Relaxed structures: P41212 MgAs4(101) on Pm-3m SrTiO3(100)

1 cell of MgAs4(101) on 6 of SrTiO3(100), with [010] along [011]; the film is strained by +2.2% and −1.1% in the plane and −0.5% along its normal. The learned potential PET-MAD placed the film on the substrate, for up to three pairs of terminations. DFT then relaxed up to 6 Å on each side of the interface, with the rest of the substrate held and the rest of the film rigid, and the same atoms of each slab alone.

The interface (80 As, 20 Mg, 90 O, 30 Sr and 30 Ti atoms), relaxed in r2SCAN+rVV10:
250
Lattice="3.902 3.902 0 -11.7059 11.7059 0 0 0 57.6" pbc="T T F"
O 1.948 1.948 6.806
O -1.954 5.85 6.806
O 1.948 5.85 6.806
O -5.856 9.752 6.806
O -1.954 9.752 6.806
O -5.856 13.654 6.806
Sr 0.004 0.002 7.015
Sr -3.898 3.904 7.015
Sr 0.004 3.904 7.015
Sr -7.8 7.806 7.015
Sr -3.898 7.806 7.015
Sr -7.8 11.708 7.015
Ti -1.95 1.952 8.707
Ti 1.952 1.952 8.707
Ti -5.852 5.854 8.707
Ti -1.95 5.854 8.707
Ti -9.754 9.756 8.707
Ti -5.852 9.756 8.707
O -0.001 1.949 8.752
O -1.952 3.9 8.751
O 1.95 3.9 8.751
O -3.903 5.851 8.752
O -0.001 5.851 8.752
O -5.854 7.802 8.751
O -1.952 7.802 8.751
O -7.805 9.753 8.752
O -3.903 9.753 8.752
O -9.756 11.704 8.751
O -5.854 11.704 8.751
O -7.805 13.655 8.752
O 1.95 1.949 10.718
O -1.952 5.851 10.718
O 1.95 5.851 10.718
O -5.854 9.753 10.718
O -1.952 9.753 10.718
O -5.854 13.655 10.718
Sr 0.002 0.001 10.76
Sr -3.9 3.903 10.76
Sr 0.002 3.903 10.76
Sr -7.802 7.805 10.76
Sr -3.9 7.805 10.76
Sr -7.802 11.707 10.76
Ti -1.951 1.951 12.653
O 0 1.951 12.653
Ti 1.951 1.951 12.653
O -1.951 3.902 12.653
O 1.951 3.902 12.653
Ti -5.853 5.853 12.653
O -3.902 5.853 12.653
Ti -1.951 5.853 12.653
O 0 5.853 12.653
O -5.853 7.804 12.653
O -1.951 7.804 12.653
Ti -9.755 9.755 12.653
O -7.804 9.755 12.653
Ti -5.853 9.755 12.653
O -3.902 9.755 12.653
O -9.755 11.706 12.653
O -5.853 11.706 12.653
O -7.804 13.657 12.653
Sr 0 0 14.604
O -1.951 1.951 14.604
O 1.951 1.951 14.604
Sr -3.902 3.902 14.604
Sr 0 3.902 14.604
O -5.853 5.853 14.604
O -1.951 5.853 14.604
Sr -7.804 7.804 14.604
Sr -3.902 7.804 14.604
O -9.755 9.755 14.604
O -5.853 9.755 14.604
Sr -7.804 11.706 14.604
Ti -1.951 1.951 16.555
O 0 1.951 16.555
Ti 1.951 1.951 16.555
O -1.951 3.902 16.555
O 1.951 3.902 16.555
Ti -5.853 5.853 16.555
O -3.902 5.853 16.555
Ti -1.951 5.853 16.555
O 0 5.853 16.555
O -5.853 7.804 16.555
O -1.951 7.804 16.555
Ti -9.755 9.755 16.555
O -7.804 9.755 16.555
Ti -5.853 9.755 16.555
O -3.902 9.755 16.555
O -9.755 11.706 16.555
O -5.853 11.706 16.555
O -7.804 13.657 16.555
Sr 0 0 18.506
O -1.951 1.951 18.506
O 1.951 1.951 18.506
Sr -3.902 3.902 18.506
Sr 0 3.902 18.506
O -5.853 5.853 18.506
O -1.951 5.853 18.506
Sr -7.804 7.804 18.506
Sr -3.902 7.804 18.506
O -9.755 9.755 18.506
O -5.853 9.755 18.506
Sr -7.804 11.706 18.506
O 0.004 1.917 20.409
O -1.931 3.91 20.425
O -3.897 5.831 20.425
Ti -1.957 5.851 20.399
O -7.783 9.718 20.388
Ti -9.765 9.777 20.423
Ti -5.878 9.773 20.412
O -9.696 11.689 20.42
O -5.864 11.71 20.439
Ti -1.956 1.963 20.451
Ti 1.918 1.96 20.462
O 1.93 3.889 20.488
Ti -5.84 5.844 20.457
O -0.008 5.875 20.474
O -5.819 7.821 20.501
O -1.971 7.8 20.462
O -3.907 9.783 20.512
O -7.771 13.685 20.529
Sr -7.778 7.778 22.29
O -1.893 1.996 22.369
Sr -3.881 3.888 22.398
Sr -0.006 3.91 22.431
Sr 3.834 3.966 22.437
O -5.787 5.847 22.409
O -2.007 5.821 22.408
O -9.522 9.754 22.445
Sr -7.877 11.755 22.378
O -9.812 13.523 22.387
Sr -3.895 7.794 22.465
O -6.011 9.898 22.476
O -7.757 13.676 24.119
O 1.931 3.881 24.176
Ti -1.919 5.839 24.232
O 0 5.841 24.233
O -1.906 7.78 24.223
O 0.02 1.9 24.308
Ti -2.013 2.05 24.339
Ti 1.827 2.089 24.332
O -1.95 3.917 24.301
O -5.927 7.88 24.262
Ti -1.818 9.619 24.326
Ti -5.741 9.769 24.296
O -3.855 9.814 24.292
Ti -5.991 13.69 24.284
O -3.885 5.893 24.387
O -9.49 11.602 24.534
O -5.456 11.821 24.502
O -7.448 9.875 25.146
Mg -7.566 7.869 25.456
Mg -8.315 11.306 26.249
As 1.949 5.603 26.933
As -2.614 9.739 26.922
As -6.386 13.165 26.979
As -9.868 13.47 27.034
As -4.941 9.327 27.406
As 0.098 6.803 27.837
As -3.101 5.214 28.104
As -0.09 2.647 28.194
As -8.074 14.34 28.375
As -5.421 11.495 28.58
As -5.34 5.797 29.001
As -7.673 10.809 29.031
As -5.118 8.143 29.584
As -0.52 0.806 29.748
Mg 0.658 5.134 29.959
As -2.014 5.516 30.29
As -8.219 12.789 30.278
Mg -7.637 8.722 30.621
Mg -2.867 7.983 31.113
As -6.225 13.588 31.403
As -2.719 3.583 31.606
Mg -10.508 12.354 31.79
As 0.836 3.34 32.036
As -3.845 10.349 32.029
As -6.195 10.117 32.639
As -0.819 7.952 32.901
As -1.067 3.904 33.42
As 2.705 4.043 33.435
As -4.401 6.405 33.35
As -6.508 12.408 33.495
As -8.869 12.101 33.941
As -6.699 6.717 34.202
As -1.782 2.04 34.816
As -6.455 9.061 34.81
Mg -0.561 6.31 35.054
As 2.376 2.391 35.242
As -3.215 6.739 35.446
Mg -8.906 9.927 35.598
Mg -4.195 9.116 36.33
As -7.375 14.812 36.487
As -3.937 4.801 36.693
Mg -0.021 1.866 36.877
As -0.382 4.558 37.123
As -5.064 11.567 37.116
As -7.413 11.335 37.726
As -2.037 9.171 37.988
As -5.62 7.623 38.437
As -2.286 5.122 38.508
As 1.487 5.261 38.522
As -7.726 13.627 38.583
As -10.088 13.319 39.029
As -7.917 7.935 39.289
As -3.001 3.258 39.903
As -7.674 10.279 39.897
Mg -1.779 7.528 40.141
As 1.158 3.609 40.33
As -4.433 7.958 40.533
Mg -10.124 11.145 40.685
Mg -5.413 10.334 41.417
As 3.113 4.325 41.574
As -5.155 6.019 41.78
Mg -1.239 3.084 41.965
As -1.6 5.776 42.21
As -6.282 12.785 42.203
As -8.631 12.553 42.814
As -3.256 10.389 43.075
As -6.838 8.841 43.525
As -3.504 6.34 43.595
As 0.268 6.48 43.609
As 2.761 3.139 43.67
As 0.4 2.831 44.116
As -9.135 9.153 44.377
As -4.219 4.477 44.991
As -8.892 11.498 44.984
Mg -2.997 8.746 45.229
As -0.06 4.827 45.417
As -5.651 9.176 45.621
Mg 0.378 0.712 45.814
Mg -6.68 11.559 46.491
As 1.871 5.537 46.691
As -6.376 7.198 46.776
Mg -2.45 4.241 47.06
As -7.447 14.039 47.272
As -2.88 6.946 47.395
As 1.913 2.107 47.937
As -4.474 11.67 47.959
As -4.866 7.496 48.693
As -0.955 7.831 48.68
As -7.815 10.018 48.686
As 1.636 4.392 48.819
As -0.706 3.888 49.233
As -10.153 10.459 49.376
As -1.904 5.812 49.708
Mg -4.351 9.92 49.882
As -10.107 12.769 50.119
As -5.548 5.692 50.191
Mg -7.537 12.363 50.596
As -6.776 9.952 50.898

The strained slab of P41212 MgAs4(101) alone (80 As and 20 Mg atoms), relaxed in r2SCAN+rVV10:
100
Lattice="3.902 3.902 0 -11.7059 11.7059 0 0 0 38.4" pbc="T T F"
As -5.365 12.425 6.787
Mg -6.808 7.853 7.066
As -9.587 13.689 7.486
As -2.511 9.178 7.556
Mg -9.251 10.963 7.784
As -1.63 1.77 7.978
As -4.823 9.126 8.304
As 0.286 6.823 8.435
As -3.101 5.255 8.886
As 0.377 2.709 8.992
As -5.304 11.447 9.02
As -7.798 14.393 9.004
As -5.393 5.585 9.741
As -7.545 10.886 9.756
As -0.587 0.794 10.268
As -5.174 7.932 10.402
Mg 0.626 5.162 10.675
As -8.101 12.896 10.931
As -1.983 5.534 11.028
Mg -7.651 8.689 11.238
Mg -2.895 7.948 11.866
As -6.132 13.64 12.104
As -2.679 3.593 12.292
Mg -10.469 12.364 12.476
As 0.875 3.35 12.722
As -3.806 10.359 12.715
As -6.155 10.127 13.325
As -0.78 7.963 13.587
As -4.362 6.415 14.036
As -1.028 3.914 14.107
As 2.744 4.053 14.121
As -6.469 12.419 14.182
As -8.83 12.111 14.628
As -6.66 6.727 14.888
As -1.743 2.05 15.502
As -6.416 9.071 15.496
Mg -0.521 6.32 15.74
As -9.29 14.107 15.929
As -3.176 6.75 16.132
Mg -8.867 9.937 16.284
Mg -4.156 9.126 17.016
As -7.336 14.823 17.173
As -3.898 4.811 17.379
Mg 0.018 1.877 17.563
As -0.343 4.568 17.809
As -5.024 11.577 17.802
As -7.374 11.345 18.412
As -1.998 9.181 18.674
As -5.58 7.633 19.124
As -2.246 5.133 19.194
As 1.526 5.272 19.208
As -7.687 13.637 19.269
As -10.048 13.329 19.715
As -7.878 7.945 19.976
As -2.961 3.269 20.59
As -7.634 10.29 20.583
Mg -1.739 7.538 20.828
As 1.198 3.619 21.016
As -4.394 7.968 21.22
Mg -10.085 11.155 21.371
Mg -5.374 10.345 22.103
As 3.152 4.335 22.261
As -5.116 6.029 22.467
Mg -1.2 3.095 22.651
As -1.561 5.787 22.897
As -6.243 12.795 22.89
As -8.592 12.564 23.5
As -3.216 10.399 23.762
As -6.799 8.851 24.211
As -3.465 6.351 24.281
As 0.308 6.49 24.296
As 2.801 3.149 24.356
As 0.439 2.842 24.802
As -9.096 9.164 25.063
As -4.179 4.487 25.677
As -8.852 11.508 25.671
Mg -2.958 8.756 25.915
As -0.021 4.837 26.104
As -5.612 9.186 26.307
Mg 0.418 0.723 26.501
Mg -6.64 11.57 27.177
As 1.911 5.547 27.378
As -6.336 7.208 27.462
Mg -2.41 4.252 27.747
As -7.408 14.049 27.958
As -2.841 6.956 28.081
As 1.952 2.117 28.623
As -4.435 11.68 28.646
As -4.827 7.506 29.379
As -0.916 7.841 29.366
As -7.775 10.028 29.372
As 1.675 4.403 29.506
As -0.667 3.898 29.919
As -10.114 10.469 30.062
As -1.865 5.822 30.394
Mg -4.312 9.93 30.568
As -10.068 12.779 30.806
As -5.509 5.702 30.878
Mg -7.497 12.373 31.283
As -6.736 9.962 31.584

The interface (80 As, 20 Mg, 90 O, 30 Sr and 30 Ti atoms), relaxed in r2SCAN+rVV10:
250
Lattice="3.902 3.902 0 -11.7059 11.7059 0 0 0 60.48" pbc="T T F"
O 1.948 1.948 7.469
O -1.954 5.85 7.469
O 1.948 5.85 7.469
O -5.856 9.752 7.469
O -1.954 9.752 7.469
O -5.856 13.654 7.469
Sr 0.004 0.002 7.678
Sr -3.898 3.904 7.678
Sr 0.004 3.904 7.678
Sr -7.8 7.806 7.678
Sr -3.898 7.806 7.678
Sr -7.8 11.708 7.678
O -0.001 1.949 9.415
Ti -1.95 1.952 9.37
Ti 1.952 1.952 9.37
O -1.952 3.9 9.415
O 1.95 3.9 9.415
Ti -5.852 5.854 9.37
O -3.903 5.851 9.415
Ti -1.95 5.854 9.37
O -0.001 5.851 9.415
O -5.854 7.802 9.415
O -1.952 7.802 9.415
Ti -9.754 9.756 9.37
O -7.805 9.753 9.415
Ti -5.852 9.756 9.37
O -3.903 9.753 9.415
O -9.756 11.704 9.415
O -5.854 11.704 9.415
O -7.805 13.655 9.415
Sr 0.002 0.001 11.423
O 1.95 1.949 11.381
Sr -3.9 3.903 11.423
Sr 0.002 3.903 11.423
O -1.952 5.851 11.381
O 1.95 5.851 11.381
Sr -7.802 7.805 11.423
Sr -3.9 7.805 11.423
O -5.854 9.753 11.381
O -1.952 9.753 11.381
Sr -7.802 11.707 11.423
O -5.854 13.655 11.381
Ti -1.951 1.951 13.316
O 0 1.951 13.316
Ti 1.951 1.951 13.316
O -1.951 3.902 13.316
O 1.951 3.902 13.316
Ti -5.853 5.853 13.316
O -3.902 5.853 13.316
Ti -1.951 5.853 13.316
O 0 5.853 13.316
O -5.853 7.804 13.316
O -1.951 7.804 13.316
Ti -9.755 9.755 13.316
O -7.804 9.755 13.316
Ti -5.853 9.755 13.316
O -3.902 9.755 13.316
O -9.755 11.706 13.316
O -5.853 11.706 13.316
O -7.804 13.657 13.316
Sr 0 0 15.267
O -1.951 1.951 15.267
O 1.951 1.951 15.267
Sr -3.902 3.902 15.267
Sr 0 3.902 15.267
O -5.853 5.853 15.267
O -1.951 5.853 15.267
Sr -7.804 7.804 15.267
Sr -3.902 7.804 15.267
O -9.755 9.755 15.267
O -5.853 9.755 15.267
Sr -7.804 11.706 15.267
Ti -1.951 1.951 17.218
O 0 1.951 17.218
Ti 1.951 1.951 17.218
O -1.951 3.902 17.218
O 1.951 3.902 17.218
Ti -5.853 5.853 17.218
O -3.902 5.853 17.218
Ti -1.951 5.853 17.218
O 0 5.853 17.218
O -5.853 7.804 17.218
O -1.951 7.804 17.218
Ti -9.755 9.755 17.218
O -7.804 9.755 17.218
Ti -5.853 9.755 17.218
O -3.902 9.755 17.218
O -9.755 11.706 17.218
O -5.853 11.706 17.218
O -7.804 13.657 17.218
Sr 0 0 19.169
O -1.951 1.951 19.169
O 1.951 1.951 19.169
Sr -3.902 3.902 19.169
Sr 0 3.902 19.169
O -5.853 5.853 19.169
O -1.951 5.853 19.169
Sr -7.804 7.804 19.169
Sr -3.902 7.804 19.169
O -9.755 9.755 19.169
O -5.853 9.755 19.169
Sr -7.804 11.706 19.169
Ti -1.944 1.951 21.081
O -0.001 1.964 21.137
Ti 1.943 1.952 21.076
O -1.964 3.902 21.102
Ti -1.942 5.844 21.077
O 0.007 5.845 21.134
Ti -5.844 5.861 21.092
O -3.895 5.883 21.133
O -5.879 7.827 21.108
O -3.902 9.742 21.137
Ti -5.852 9.757 21.054
O -5.829 11.705 21.117
O -7.81 13.633 21.138
Ti -5.871 13.658 21.071
O 1.964 3.903 21.17
O -1.927 7.815 21.183
O -7.805 9.779 21.157
O -9.777 11.695 21.165
Sr -7.803 7.811 22.941
Sr -3.882 3.896 22.963
O 1.934 1.935 23.105
O -1.94 2.025 23.139
Sr 0.003 3.896 23.112
Sr 3.884 3.9 23.084
O -1.928 5.774 23.088
O -5.844 5.991 23.084
Sr -3.875 7.815 23.109
O -5.831 9.789 23.121
Sr -7.839 11.695 23.09
O -5.88 13.572 23.12
Ti -1.897 5.846 24.932
O -1.931 7.852 24.867
Ti -5.879 9.783 24.929
Ti -9.763 13.634 24.916
Ti -5.943 13.703 24.933
O 0.002 1.944 25.036
O 1.913 3.916 24.959
Ti -5.813 5.849 24.965
O -3.873 5.765 25.038
Ti 2.031 5.767 24.982
O 0 6.071 25.049
O -7.796 9.634 25.016
O -9.744 11.677 24.976
O -7.822 13.645 24.998
O -3.895 9.897 25.079
O -1.952 3.979 25.212
O -5.865 7.855 25.216
O -5.782 11.69 25.276
Mg -7.761 7.786 26.099
Mg -3.795 3.935 26.15
As -2.057 9.377 27.625
As -2.195 6.89 27.813
As 1.121 5.957 28.051
As -8.014 9.268 28.246
As -6.403 12.539 28.793
As -4.302 6.439 29.1
As -0.899 2.695 29.439
As -4.674 8.877 29.358
As -0.634 6.48 29.618
As 2.76 3.013 29.875
As -10.563 10.69 30.093
As -6.904 9.001 30.345
As -1.576 4.577 30.816
As -6.523 11.375 30.935
Mg -4.281 4.865 31.257
As 2.417 5.018 31.259
As -3.233 9.134 31.356
Mg -8.87 12.396 31.699
Mg -4.236 11.49 32.42
As 0.487 1.679 32.562
As -3.889 7.249 32.77
Mg 0.027 4.314 32.954
As -0.334 7.006 33.2
As -8.917 10.113 33.193
As -7.365 13.783 33.803
As -5.891 7.716 34.065
As -5.571 10.071 34.514
As -2.367 3.807 34.599
As -2.237 7.57 34.585
As 0.126 0.467 34.66
As 1.667 4.061 35.105
As -7.869 10.383 35.366
As -2.952 5.706 35.98
As -7.625 12.727 35.974
Mg -5.633 6.074 36.218
As 1.206 6.057 36.407
As -4.385 10.405 36.61
Mg 1.63 1.887 36.762
Mg -5.365 12.782 37.494
As -0.741 2.87 37.651
As -5.107 8.467 37.857
Mg -1.191 5.532 38.041
As -1.552 8.224 38.287
As -10.136 11.331 38.28
As 3.123 3.295 38.89
As -7.109 8.935 39.152
As -6.79 11.289 39.602
As -1.092 1.685 39.747
As -3.585 5.026 39.686
As -3.456 8.788 39.672
As 0.448 5.279 40.193
As -9.087 11.601 40.454
As -4.17 6.925 41.068
As -8.844 13.945 41.061
Mg -6.851 7.292 41.306
As -0.012 7.275 41.494
As -5.603 11.624 41.697
Mg 0.411 3.105 41.849
Mg -6.584 14 42.581
As -1.959 4.089 42.738
As -6.325 9.685 42.945
Mg -2.409 6.75 43.129
As 0.352 0.843 43.367
As -2.77 9.442 43.375
As 1.905 4.513 43.978
As -8.327 10.153 44.24
As -8.008 12.507 44.689
As -2.311 2.903 44.834
As -4.804 6.244 44.774
As -4.674 10.007 44.759
As -0.77 6.497 45.28
As -10.305 12.819 45.541
As 1.644 3.458 46.149
As -5.389 8.143 46.155
Mg -8.069 8.51 46.393
As -1.23 8.493 46.582
As -6.821 12.842 46.785
Mg -0.799 4.275 46.951
As -3.161 5.32 47.75
Mg -7.855 15.191 47.695
As -7.533 10.9 48.028
Mg -3.652 8.006 48.208
As -0.879 2.005 48.478
As -3.987 10.685 48.489
As 0.67 5.643 49.033
As -9.509 11.484 49.269
As -9.21 13.742 49.683
As -3.528 4.044 49.762
As -5.996 7.511 49.826
As -5.902 11.298 49.861
As -1.952 7.768 50.277
As 0.276 2.325 50.627
As 0.443 4.673 51.246
As -6.632 9.399 51.22
Mg -2.109 5.469 51.547
As -2.112 9.74 51.685
Mg -4.405 8.601 52.365
As -4.128 6.153 53.113

The strained slab of P41212 MgAs4(101) alone (80 As and 20 Mg atoms), relaxed in r2SCAN+rVV10:
100
Lattice="3.902 3.902 0 -11.7059 11.7059 0 0 0 40.32" pbc="T T F"
As -2.343 8.295 6.649
Mg -3.791 4.15 7.423
As -2.664 6.441 8.126
Mg -2.983 10.359 8.189
As -7.747 9.026 8.532
As 0.883 5.811 8.585
As -6.209 12.676 9.133
As -4.628 6.642 9.551
As -1.116 2.704 9.926
As -0.99 6.48 9.978
As -4.432 8.969 10.034
As 2.887 3.049 10.365
As -10.435 10.855 10.387
As -6.757 9.224 10.733
As -1.724 4.592 11.334
As -6.495 11.595 11.325
Mg -4.397 4.931 11.611
As 2.414 5.012 11.773
As -3.182 9.319 12.067
Mg -8.859 12.475 12.188
Mg -4.213 11.665 12.88
As 0.472 1.775 13.038
As -3.903 7.348 13.251
Mg 0.013 4.414 13.436
As -0.349 7.106 13.681
As -8.932 10.213 13.674
As -7.38 13.883 14.285
As -5.906 7.816 14.546
As -5.586 10.171 14.996
As 0.111 0.566 15.141
As -2.382 3.907 15.081
As -2.252 7.67 15.066
As 1.652 4.161 15.587
As -7.884 10.483 15.848
As -2.967 5.806 16.462
As -7.64 12.827 16.456
Mg -5.647 6.174 16.7
As 1.192 6.157 16.888
As -4.4 10.505 17.092
Mg 1.615 1.986 17.244
Mg -5.38 12.882 17.976
As -0.756 2.97 18.133
As -5.122 8.567 18.339
Mg -1.206 5.632 18.523
As -1.567 8.324 18.769
As -10.15 11.431 18.762
As 3.108 3.395 19.372
As -7.124 9.034 19.634
As -6.804 11.389 20.083
As -1.107 1.785 20.229
As -3.6 5.125 20.168
As -3.471 8.888 20.154
As 0.433 5.379 20.675
As -9.102 11.701 20.935
As -4.185 7.024 21.549
As -8.858 14.045 21.543
Mg -6.865 7.392 21.787
As -0.027 7.375 21.976
As -5.618 11.723 22.179
Mg 0.397 3.205 22.331
Mg -6.598 14.1 23.063
As -1.974 4.189 23.22
As -6.34 9.785 23.426
Mg -2.424 6.85 23.61
As 0.337 0.943 23.849
As -2.785 9.542 23.856
As 1.89 4.613 24.459
As -8.342 10.253 24.721
As -4.689 10.106 25.241
As -8.023 12.607 25.171
As -2.325 3.003 25.316
As -4.818 6.344 25.255
As -0.785 6.597 25.762
As -10.32 12.919 26.023
As 1.629 3.558 26.63
As -5.404 8.243 26.637
Mg -8.084 8.61 26.875
As -1.245 8.593 27.063
As -6.836 12.942 27.267
Mg -0.814 4.375 27.432
As -3.175 5.42 28.231
Mg -7.87 15.291 28.177
As -7.547 11 28.509
Mg -3.667 8.106 28.69
As -0.894 2.105 28.96
As -4.002 10.784 28.971
As 0.655 5.742 29.515
As -9.524 11.584 29.751
As -3.543 4.144 30.243
As -9.225 13.842 30.165
As -6.011 7.611 30.307
As -5.917 11.398 30.342
As -1.966 7.868 30.759
As 0.261 2.425 31.109
As 0.428 4.773 31.728
As -6.647 9.499 31.702
Mg -2.124 5.569 32.028
As -2.126 9.84 32.167
Mg -4.42 8.701 32.847
As -4.142 6.253 33.594

The interface (80 As, 20 Mg, 90 O, 30 Sr and 30 Ti atoms), relaxed in r2SCAN+rVV10:
250
Lattice="3.902 3.902 0 -11.7059 11.7059 0 0 0 57.6" pbc="T T F"
O 1.948 1.948 6.666
O -1.954 5.85 6.666
O 1.948 5.85 6.666
O -5.856 9.752 6.666
O -1.954 9.752 6.666
O -5.856 13.654 6.666
Sr 0.004 0.002 6.874
Sr -3.898 3.904 6.874
Sr 0.004 3.904 6.874
Sr -7.8 7.806 6.874
Sr -3.898 7.806 6.874
Sr -7.8 11.708 6.874
O -0.001 1.949 8.612
Ti -1.95 1.952 8.566
Ti 1.952 1.952 8.566
O -1.952 3.9 8.611
O 1.95 3.9 8.611
Ti -5.852 5.854 8.566
O -3.903 5.851 8.612
Ti -1.95 5.854 8.566
O -0.001 5.851 8.612
O -5.854 7.802 8.611
O -1.952 7.802 8.611
Ti -9.754 9.756 8.566
O -7.805 9.753 8.612
Ti -5.852 9.756 8.566
O -3.903 9.753 8.612
O -9.756 11.704 8.611
O -5.854 11.704 8.611
O -7.805 13.655 8.612
Sr 0.002 0.001 10.62
O 1.95 1.949 10.577
Sr -3.9 3.903 10.62
Sr 0.002 3.903 10.62
O -1.952 5.851 10.577
O 1.95 5.851 10.577
Sr -7.802 7.805 10.62
Sr -3.9 7.805 10.62
O -5.854 9.753 10.577
O -1.952 9.753 10.577
Sr -7.802 11.707 10.62
O -5.854 13.655 10.577
Ti -1.951 1.951 12.512
O 0 1.951 12.512
Ti 1.951 1.951 12.512
O -1.951 3.902 12.512
O 1.951 3.902 12.512
Ti -5.853 5.853 12.512
O -3.902 5.853 12.512
Ti -1.951 5.853 12.512
O 0 5.853 12.512
O -5.853 7.804 12.512
O -1.951 7.804 12.512
Ti -9.755 9.755 12.512
O -7.804 9.755 12.512
Ti -5.853 9.755 12.512
O -3.902 9.755 12.512
O -9.755 11.706 12.512
O -5.853 11.706 12.512
O -7.804 13.657 12.512
Sr 0 0 14.463
O -1.951 1.951 14.463
O 1.951 1.951 14.463
Sr -3.902 3.902 14.463
Sr 0 3.902 14.463
O -5.853 5.853 14.463
O -1.951 5.853 14.463
Sr -7.804 7.804 14.463
Sr -3.902 7.804 14.463
O -9.755 9.755 14.463
O -5.853 9.755 14.463
Sr -7.804 11.706 14.463
Ti -1.951 1.951 16.414
O 0 1.951 16.414
Ti 1.951 1.951 16.414
O -1.951 3.902 16.414
O 1.951 3.902 16.414
Ti -5.853 5.853 16.414
O -3.902 5.853 16.414
Ti -1.951 5.853 16.414
O 0 5.853 16.414
O -5.853 7.804 16.414
O -1.951 7.804 16.414
Ti -9.755 9.755 16.414
O -7.804 9.755 16.414
Ti -5.853 9.755 16.414
O -3.902 9.755 16.414
O -9.755 11.706 16.414
O -5.853 11.706 16.414
O -7.804 13.657 16.414
Sr 0 0 18.365
O -1.951 1.951 18.365
O 1.951 1.951 18.365
Sr -3.902 3.902 18.365
Sr 0 3.902 18.365
O -5.853 5.853 18.365
O -1.951 5.853 18.365
Sr -7.804 7.804 18.365
Sr -3.902 7.804 18.365
O -9.755 9.755 18.365
O -5.853 9.755 18.365
Sr -7.804 11.706 18.365
O -1.902 3.893 20.228
O -7.811 9.684 20.232
O 0.002 1.925 20.308
Ti -1.936 1.973 20.26
Ti 1.959 1.964 20.305
O -3.892 5.793 20.327
Ti -1.942 5.83 20.282
O 0.016 5.89 20.342
O -5.822 7.784 20.253
Ti -9.749 9.777 20.336
Ti -5.897 9.761 20.28
O -3.915 9.765 20.32
Ti -1.972 9.77 20.293
O -9.697 11.726 20.342
O -5.915 11.687 20.338
O 1.922 3.936 20.356
O -1.979 7.772 20.387
O -7.8 13.72 20.357
Sr -3.89 3.905 22.242
O -5.885 5.948 22.248
Sr -3.905 7.749 22.161
Sr -3.95 11.681 22.188
Sr -0.015 0.07 22.302
O 1.906 2.019 22.275
O -1.897 2.144 22.348
Sr 0.041 3.928 22.298
O -1.911 5.597 22.297
O -9.623 9.737 22.261
O -5.985 9.65 22.257
Sr -7.805 11.784 22.317
O -1.904 7.748 23.9
O -3.912 5.859 24.05
O -4.052 9.241 24.037
O -7.769 13.673 24.035
Ti -5.764 5.802 24.125
Ti -1.903 5.931 24.138
Ti -6.008 9.781 24.139
O -9.758 11.785 24.076
Ti -1.96 1.982 24.179
Ti 1.893 2.071 24.162
O 2.016 3.961 24.16
O 0.02 5.823 24.173
Ti -9.871 10.012 24.212
O -5.684 11.58 24.179
O 0.056 2.025 24.255
O -6.402 7.59 24.307
O -7.854 9.766 24.451
O -1.901 3.842 24.762
Mg -4.167 11.925 25.458
As -4.161 9.193 25.902
Mg -1.317 4.024 26.662
As -4.99 7.034 26.653
As -6.259 13.401 26.839
As -1.625 6.69 26.872
As -8.633 13.728 27.113
As 2.724 4.367 27.793
As -7.036 7.609 27.82
As -6.759 9.992 28.121
As 0.287 7.347 28.18
As -3.368 7.197 28.426
As 0.525 3.749 28.606
As -9.098 10.26 28.885
As -8.942 12.657 29.319
As -4.223 5.282 29.634
Mg -2.997 9.729 29.873
As -0.008 5.689 29.966
Mg 0.222 1.425 30.063
As -5.646 10.204 30.266
Mg -6.645 12.585 31.005
As -1.973 2.558 31.21
As -6.34 8.193 31.436
Mg -2.424 5.258 31.62
As -2.785 7.95 31.866
As -7.467 14.959 31.859
As 1.89 3.021 32.469
As -8.342 8.66 32.731
As -8.023 11.014 33.18
As 1.577 5.312 33.326
As -4.689 8.514 33.251
As -0.917 8.653 33.265
As -0.785 5.005 33.772
As -10.32 11.327 34.032
As 1.629 1.965 34.64
As -5.404 6.65 34.646
Mg -4.182 10.92 34.884
As -1.245 7 35.073
As -6.836 11.349 35.276
Mg -0.822 2.83 35.428
Mg -7.817 13.726 36.16
As -3.192 3.814 36.317
As -7.558 9.411 36.523
Mg -3.642 6.476 36.707
As 3.021 4.471 36.946
As -4.003 9.168 36.953
As 0.671 4.239 37.556
As -9.561 9.879 37.818
As -5.907 9.732 38.338
As -9.241 12.233 38.268
As 0.358 6.531 38.413
As -2.135 9.871 38.352
As -2.003 6.223 38.859
As 0.167 0.839 39.12
As 0.411 3.183 39.727
As -6.622 7.868 39.734
Mg -5.4 12.138 39.971
As -2.463 8.219 40.16
As -8.055 12.568 40.364
Mg -2.04 4.049 40.515
Mg 2.671 3.238 41.247
As -4.411 5.032 41.405
As -8.777 10.629 41.611
Mg -4.861 7.694 41.795
As 1.803 5.689 42.033
As -5.222 10.386 42.041
As -0.547 5.457 42.644
As -10.779 11.097 42.906
As 1.247 1.745 43.355
As -7.125 10.95 43.425
As -3.353 11.09 43.44
As -0.86 7.749 43.5
As -3.221 7.441 43.946
As -1.051 2.057 44.207
As -0.807 4.402 44.815
As -7.84 9.087 44.821
Mg -6.619 13.356 45.059
As -3.682 9.437 45.248
As -9.273 13.786 45.451
Mg -3.276 5.21 45.621
Mg 1.291 4.374 46.426
As -5.681 6.189 46.618
As -9.947 11.818 46.613
Mg -6.093 8.972 46.826
As 0.642 6.871 47.168
As -6.346 11.671 47.188
As -0.279 0.764 47.741
As -1.707 6.418 47.691
As -8.352 8.643 48.493
As -8.347 12.171 48.469
As 0.235 2.947 48.555
As -2.165 8.625 48.553
As -4.557 9.03 49.083
As -2.046 3.134 49.335
Mg -7.47 14.497 49.333
As -1.762 5.49 49.945
Mg -4.294 5.86 50.119
As -8.867 10.429 50.068
As -4.098 11.09 50.422
As -5.664 7.823 50.992
